Relaxed structures: amorphous Ga12Si6Te59S23

A learned potential made each cell by melting and quenching, and set its density. DFT then relaxed only the atoms.

A cell of the glass (Ga10S18Si5Te47), relaxed in r2SCAN-D3:
80
Lattice="13.7524 0 0 0 13.7524 0 0 0 13.7524" pbc="T T T"
Te 7.043 0.688 0.434
Te 1.539 7.676 0.865
Te 8.136 8.237 0.948
Ga 13.496 1.724 1.008
S 11.38 2.484 1.002
Ga 11.446 6.636 0.993
Te 1.575 3.663 1.095
Ga 2.468 13.499 1.249
Ga 5.761 12.432 1.593
Te 4.128 8.807 1.755
Te 10.917 9.097 1.795
S 0.417 13.718 2.213
Te 0.154 9.596 2.319
Te 7.401 10.792 2.731
Si 11.173 3.556 2.821
S 4.021 12.98 2.824
S 11.856 5.552 2.913
S 9.016 3.624 3.073
Te 6.911 6.966 3.197
S 9.535 0.161 3.424
S 4.293 4.306 3.414
Si 2.27 3.718 3.627
S 6.489 1.415 3.991
Te 3.53 10.265 4.073
Si 8.553 1.88 4.192
S 12.307 2.594 4.341
Te 1.924 1.443 4.645
S 1.202 5.258 4.557
Ga 8.441 12.278 4.636
Te 13.599 8.682 4.908
Ga 5.284 3.091 5.047
Te 8.76 7.449 5.188
Te 11.829 13.415 5.407
Ga 13.182 4.291 5.59
Te 2.522 8.264 5.619
Te 10.503 10.985 5.736
S 6.706 4.546 6.046
S 9.256 2.007 6.204
Te 6.457 13.092 6.163
Te 6.601 8.831 6.294
Te 3.679 1.936 6.727
S 11.796 5.729 6.666
Si 7.849 3.231 7.196
Te 0.229 13.214 7.155
S 0.44 3.551 7.605
Te 10.586 8.388 8.017
S 8.975 4.486 8.525
Te 6.515 7.115 8.541
Te 6.476 11.359 8.46
Ga 13.372 1.613 8.554
Te 6.407 1.669 8.635
Ga 12.894 5.223 8.557
S 11.084 1.481 8.783
Te 9.641 10.886 8.753
Te 3.85 12.58 9.294
Te 2.101 10.431 9.422
Te 4.8 3.676 9.597
Te 0.474 7.305 9.555
Si 10.303 3.232 9.678
Te 13.242 11.411 9.72
Te 4.886 8.5 10.242
S 11.764 4.533 10.447
Te 1.12 1.931 10.671
Te 10 7.364 10.726
Te 6.712 4.932 11.258
Te 3.127 6.622 11.305
Te 8.889 9.804 11.513
Te 10.452 0.1 11.601
Te 8.85 2.406 11.616
Ga 12.597 7.887 11.56
Te 5.34 13.624 11.781
Te 12.639 10.387 12.315
Te 13.582 0.316 12.409
Te 4.918 11.146 13.118
Te 5.029 5.64 13.302
S 13.134 6.442 13.256
Te 2.139 11.543 13.256
Te 9.219 5.892 13.582
Te 3.45 1.879 13.722
Te 9.094 12.581 13.677

A cell of the glass (Ga10S19Si5Te49), relaxed in r2SCAN-D3:
83
Lattice="13.9294 0 0 0 13.9294 0 0 0 13.9294" pbc="T T T"
Te 2.252 0.321 0.282
S 12.822 5.899 0.436
Te 12.582 13.381 0.56
S 6.437 8.702 0.801
Te 4.415 11.934 0.766
Te 9.894 12.874 0.91
Te 2.59 6.811 1.053
Ga 3.597 4.404 1.506
Te 9.388 2.561 1.633
S 5.983 0.925 1.729
Te 12.219 2.409 1.889
Si 0.417 5.781 1.93
Te 10.422 8.969 1.936
Te 0.759 9.996 1.988
Ga 11.527 6.437 2.242
Ga 7.814 8.912 2.578
Te 1.362 3.526 2.678
S 5.435 4.322 2.863
Te 3.324 10.493 2.86
Te 9.508 4.99 3.048
Si 5.573 2.273 3.316
Te 7.197 11.431 3.298
Te 13.175 11.898 3.26
S 13.355 6.606 3.626
Te 9.665 12.616 3.757
S 3.936 1.639 4.597
Te 7.564 7.403 4.687
S 7.142 2.071 4.784
Te 11.677 2.71 4.766
Te 4.876 7.126 4.944
Te 10.5 9.253 5.333
Te 13.144 10.172 5.596
Te 12.155 0.285 5.943
Si 5.415 2.181 6.02
Te 4.051 9.456 6.16
Te 6.79 11.573 6.397
Te 0.931 0.645 6.473
Te 1.912 12.033 6.462
Te 10.935 6.898 6.849
S 5.014 3.927 7.113
Te 9.033 13.015 7.11
Te 0.393 4.498 7.35
S 8.592 3.246 7.734
Te 13.746 7.212 7.69
Te 11.649 3.808 7.917
S 7.081 6.721 8.195
Te 5.234 1.042 8.327
Te 12.232 11.243 8.285
Ga 7.957 1.213 8.379
Ga 6.854 4.485 8.558
Te 2.915 6.611 8.828
Te 1.053 10.691 8.856
Te 4.05 9.185 8.985
Te 5.504 12.191 8.966
S 9.022 9.175 9.478
Te 12.02 1.71 9.7
Si 8.022 7.354 9.983
Te 1.478 13.833 10.018
Te 12.674 7.184 10.3
Te 2.128 2.559 10.433
S 8.537 0.547 10.48
S 6.059 3.95 10.573
S 9.335 5.841 10.715
Te 11.182 12.097 11.03
Ga 6.918 13.039 11.128
Ga 9.183 10.321 11.431
S 6.504 7.857 11.45
Te 2.697 6.378 11.668
Te 0.771 8.384 11.667
Ga 7.788 4.56 11.842
Ga 3.047 13.13 11.889
S 5.106 0.342 11.966
Te 12.074 2.618 12.3
Te 3.461 10.596 12.45
S 7.489 11.387 12.464
Te 8.819 2.217 12.757
Te 13.011 11.062 12.84
Te 1.036 2.827 12.931
Te 9.965 8.317 13.089
Si 7.467 7.504 13.321
S 4.252 3.644 13.424
Ga 4.672 1.548 13.916
S 7.402 5.505 13.878

A cell of the glass (Ga10S19Si5Te49), relaxed in r2SCAN-D3:
83
Lattice="13.9294 0 0 0 13.9294 0 0 0 13.9294" pbc="T T T"
Si 9.824 8.793 0.024
S 13.037 11.784 0.056
Te 4.797 3.553 0.153
Te 2.459 13.72 0.187
Te 11.117 5.077 0.261
Te 6.211 0.368 0.627
Ga 12.544 13.921 0.727
S 11.828 8.6 0.809
Te 2.257 10.43 0.904
Si 11.528 10.708 1.042
S 10.253 0.236 1.104
S 8.248 8.242 1.303
Te 4.948 10.406 1.407
Te 7.997 5.77 1.462
Te 1.926 7.445 1.675
Te 12.007 3.822 2.544
S 13.856 0.276 2.573
Ga 10.204 1.967 2.658
Te 7.711 2.827 2.802
S 7.79 12.07 2.908
Te 5.798 6.395 3.034
Ga 9.934 12.833 2.98
S 11.347 11.101 3.126
Te 1.41 2.786 3.417
Te 1.27 11.24 3.524
Te 4.573 2.161 3.648
Te 2.423 5.292 4.316
S 10.497 0.58 4.51
Ga 12.807 0.298 4.593
S 9.087 7.824 4.743
Si 7.544 11.691 4.947
Te 2.423 9.157 4.966
Ga 7.423 6.326 5.058
Te 12.821 7.013 5.094
S 6.164 10.046 5.196
Te 8.547 3.878 5.403
Te 0.165 2.198 5.857
Te 13.118 11.939 5.867
Te 3.213 13.193 5.895
S 6.916 13.488 5.946
Te 4.738 3.586 5.984
S 9.324 11.33 6.051
Ga 4.117 10.764 6.155
Te 0.787 5.628 6.602
S 6.108 6.617 6.864
Ga 9.714 7.868 6.87
Te 12.192 8.721 7.14
Te 10.455 5.243 7.248
Ga 6.544 8.743 7.307
Si 8.454 12.873 7.252
S 9.994 0.241 7.933
Te 2.612 7.812 7.883
Te 5.917 2.077 8.017
Te 0.881 12.534 7.952
Te 3.758 0.417 8.425
S 8.472 8.879 8.418
Te 4.563 9.904 8.631
Te 8.655 4.34 9.088
Te 12.383 2.247 9.222
S 7.67 12.316 9.178
Te 13.039 6.221 9.316
Te 3.468 5.706 9.506
Te 10.983 10.811 9.721
Si 9.64 12.977 9.694
Te 0.583 3.847 9.964
Te 13.285 12.133 10.451
Ga 12.137 0.559 11.206
Te 13.27 8.095 11.338
Te 5.407 3.24 11.436
Te 1.849 9.232 11.398
S 9.9 0.042 11.492
Te 10.328 3.828 11.571
Te 9.506 8.083 11.553
Te 3.321 13.244 11.613
Ga 2.969 6.905 11.807
Te 6.093 0.266 11.96
Te 8.229 5.641 12.005
Te 5.595 9.809 12.741
S 12.986 1.496 13.048
Te 5.271 7.088 13.02
Te 1.188 5.82 13.568
Te 2.133 2.726 13.893
S 9.669 10.922 13.911

A cell of the glass (Ga10S19Si5Te49), relaxed in r2SCAN-D3:
83
Lattice="13.9294 0 0 0 13.9294 0 0 0 13.9294" pbc="T T T"
Te 13.038 4.564 0.009
Te 12.721 13.571 0.177
Te 9.702 0.77 0.482
Si 5.123 8.27 0.952
Ga 12.561 11.079 1.017
Te 3.259 2.185 1.215
Te 7.012 1.434 1.266
Te 0.482 2.546 1.504
Te 4.375 5.907 1.48
S 7.417 11.692 1.455
S 7.176 8.308 1.591
Te 11.013 4.671 1.938
Te 1.03 10.316 1.905
S 4.372 9.854 2.13
Te 1.527 6.673 2.284
Te 10.99 8.341 2.455
Si 6.474 10.144 2.477
Te 11.951 0.267 2.794
Te 10.935 11.132 3.005
Ga 7.113 13.349 2.982
Te 6.312 3.352 3.259
Ga 0.813 4.399 3.387
S 4.939 13.186 3.597
Te 13.853 8.497 3.694
Te 0.711 13.663 3.673
Te 8.603 5.694 4.201
S 8.851 13.819 4.292
Te 12.514 5.12 4.514
S 6.8 10.278 4.562
S 2.34 3.29 4.703
Te 9.913 7.961 5.062
Si 5.245 11.701 5.053
S 3.458 10.721 5.512
Ga 1.21 1.409 5.622
Te 6.793 2.539 5.771
Te 9.436 3.501 5.75
S 3.733 6.488 5.985
Te 13.673 11.767 6.244
Ga 8.481 13.035 6.358
Ga 2.395 4.721 6.458
S 6.11 12.801 6.708
S 2.885 0.479 6.797
S 9.663 11.19 6.752
Ga 2.274 12.261 6.752
Te 12.945 2.148 6.868
Te 13.921 5.549 7.198
Te 1.188 8.14 7.304
S 6.774 5.714 7.598
S 6.345 9.168 7.571
Si 4.652 5.729 7.752
S 8.998 0.662 7.917
S 3.686 3.886 8.126
Ga 8.281 10.189 8.146
Te 13.187 9.86 8.313
Te 10.298 4.946 8.673
Si 6.473 7.472 8.801
Te 13.494 0.315 8.892
Ga 5.506 12.381 8.932
Te 3.203 10.937 8.953
Te 9.789 8.36 9.181
S 4.487 7.033 9.455
Te 5.327 0.955 9.653
Ga 8.886 13.338 9.776
S 7.41 11.511 9.864
Te 8.494 3.261 10.069
S 7.844 7.56 10.426
Te 0.692 4.249 10.453
Te 1.138 11.457 10.809
Te 11.039 12.361 10.877
Te 13.161 1.98 11.095
Te 11.131 5.853 11.222
Te 7.366 0.79 11.529
Te 4.727 3.995 11.648
Te 9.873 3.727 12.446
Te 2.26 5.188 12.476
Te 4.621 8.775 12.453
Te 3.65 1.338 12.566
Te 4.954 11.473 12.592
Te 9.445 11.555 13.025
Te 9.825 8.776 13.149
Te 2.41 12.389 13.185
Te 12.562 8.97 13.406
Te 6.387 5.029 13.594

A cell of the glass (Ga10S19Si5Te49), relaxed in r2SCAN-D3:
83
Lattice="13.9294 0 0 0 13.9294 0 0 0 13.9294" pbc="T T T"
Te 4.728 9.702 0.158
Te 3.954 6.054 0.279
Te 11.763 11.387 0.267
Te 4.68 12.59 0.343
Te 3.565 2.24 0.693
Te 9.483 3.266 0.691
Si 9.888 7.426 0.984
Te 9.526 12.657 1.342
Te 11.713 2.076 1.707
Te 1.627 10.939 1.772
S 11.286 6.171 1.912
Te 7.585 1.424 2.046
Te 6.257 5.506 2.129
S 8.985 8.963 2.088
Te 2.391 6.801 2.352
Ga 13.124 11.312 2.46
Te 0.462 4.835 2.825
Te 5.842 12.937 2.754
S 12.453 9.195 3.297
Te 4.214 2.996 3.351
Te 6.042 9.82 3.593
Si 10.418 12.844 3.739
S 12.538 13.072 3.758
Ga 10.27 9.395 3.893
Ga 10.623 5.907 4.061
Ga 10.829 2.392 4.216
Te 5.814 7.061 4.331
Te 1.664 2.73 4.394
S 9.379 4.11 4.489
S 9.428 0.605 4.575
Te 2.998 12.276 4.672
S 1.681 8.666 4.917
S 9.653 11.274 4.946
S 9.592 7.612 5.255
Ga 13.407 8.639 5.273
Te 12.915 5.912 5.464
Ga 4.774 10.637 5.707
Te 12.703 2.426 6.084
Te 2.759 0.374 6.548
Te 6.833 1.983 6.463
Te 5.152 4.193 6.625
Si 2.248 9.03 6.922
S 6.191 12.113 6.866
Te 12.575 13.704 6.869
S 12.339 9.677 6.991
S 4.323 8.878 7.106
Ga 5.19 0.207 7.506
Te 10.822 6.891 7.473
S 1.513 10.946 7.55
Te 9.061 4.733 7.653
Te 2.888 3.516 8.006
S 7.611 8.731 8.012
S 1.074 7.791 8.237
Si 0.04 9.681 8.4
Te 9.612 11.906 8.478
Ga 7.174 10.865 8.561
Te 11.623 0.531 9.339
Te 7.96 1.217 9.773
Te 12.635 5.28 9.772
Te 0.128 1.844 9.981
Te 5.116 0.686 10.112
Ga 7.553 7.874 10.059
Te 1.927 13.579 10.111
Te 8.364 5.353 10.286
S 13.269 10.259 10.276
S 2.951 9.878 10.459
Te 3.484 3.625 10.755
S 5.467 7.676 10.979
Te 6.363 11.43 10.994
Te 10.224 11.714 11.1
Te 2.577 6.26 11.161
Si 4.717 9.578 11.556
Te 11.053 3.837 11.655
Ga 1.172 10.605 11.682
Te 13.89 6.458 11.963
Te 8.551 9.538 12.045
Te 9.044 0.363 12.107
S 1.535 12.788 12.331
Te 13.271 2.32 12.635
Te 10.887 7.89 12.657
Te 6.192 2.071 13.683
Te 7.837 6.444 13.834
Te 0.552 9.246 13.784

A cell of the glass (Ga10S19Si5Te49), relaxed in r2SCAN-D3:
83
Lattice="13.9294 0 0 0 13.9294 0 0 0 13.9294" pbc="T T T"
Te 1.642 5.184 0.019
Te 12.197 4.43 0.957
S 5.878 2.687 1.111
S 3.684 7.485 1.364
Te 4.74 12.717 1.357
Te 1.587 0.061 1.76
Si 1.997 8.748 1.777
Te 10.035 7.381 1.888
Te 10.13 2.945 2.011
Te 0.576 3.344 2.044
S 6.438 9.461 2.508
Te 13.751 7.83 2.671
Te 13.789 12.08 2.843
Si 4.572 8.625 2.942
Si 4.931 2.631 2.965
S 6.979 5.694 2.973
Te 7.944 13.657 3.037
Te 10.554 10.599 3.055
Te 10.797 13.364 3.144
S 3.762 4.418 3.224
Ga 7.808 7.799 3.225
S 3.009 10.071 3.168
Te 3.515 0.705 3.786
Si 5.272 5.651 4.134
Te 12.64 2.489 4.333
S 10.556 5.773 4.303
Te 0.814 6.254 4.715
Te 6.668 2.252 4.796
S 4.474 7.491 4.783
Ga 12.473 5.015 5.263
Ga 9.257 10.462 5.314
S 8.163 8.402 5.432
Te 0.721 11.489 5.532
Te 7.419 12.389 5.487
Te 10.146 1.667 6.068
Ga 9.739 6.86 6.138
Te 0.418 1.482 6.298
Te 2.823 3.756 6.367
Te 5.623 4.436 6.372
Te 12.711 12.978 6.687
Te 5.152 10.228 7.119
S 8.502 5.396 7.351
Ga 10.136 3.852 7.538
S 12.178 4.873 7.507
Te 11.622 8.057 7.493
Te 10.596 10.641 7.559
Te 1.563 8.167 7.871
Te 8.456 0.454 7.975
Te 5.671 7.92 8.445
S 4.8 13.819 8.634
Te 1.227 10.918 8.945
Te 1.756 0.656 9.065
Te 2.898 3.29 9.086
Ga 4.97 11.675 9.308
Te 13.161 1.817 9.429
Te 6.548 3.159 9.632
Te 3.134 7.109 9.72
Te 9.359 2.444 9.873
S 7.134 11.329 10.227
S 9.032 8.065 10.506
Ga 6.993 9.029 10.456
Ga 5.086 1.011 10.56
Te 3.116 10.87 10.925
Te 12.843 8.597 11.065
Te 10.732 12.095 11.274
Te 0.556 4.8 11.491
Te 12.01 6.036 11.494
Te 5.908 4.685 11.908
S 6.664 0.443 12.183
Te 3.127 1.465 12.197
Te 12.937 1.617 12.215
Ga 6.958 12.116 12.394
Te 13.137 12.814 12.43
Si 8.323 7.661 12.462
S 6.302 8.326 12.475
Te 8.31 5.189 13.113
S 5.271 11.162 13.497
Te 13.003 9.508 13.648
Te 9.379 12.334 13.642
Ga 5.046 0.961 13.832
S 9.558 8.78 13.802
Te 9.113 1.388 13.916
S 1.486 9.798 13.921
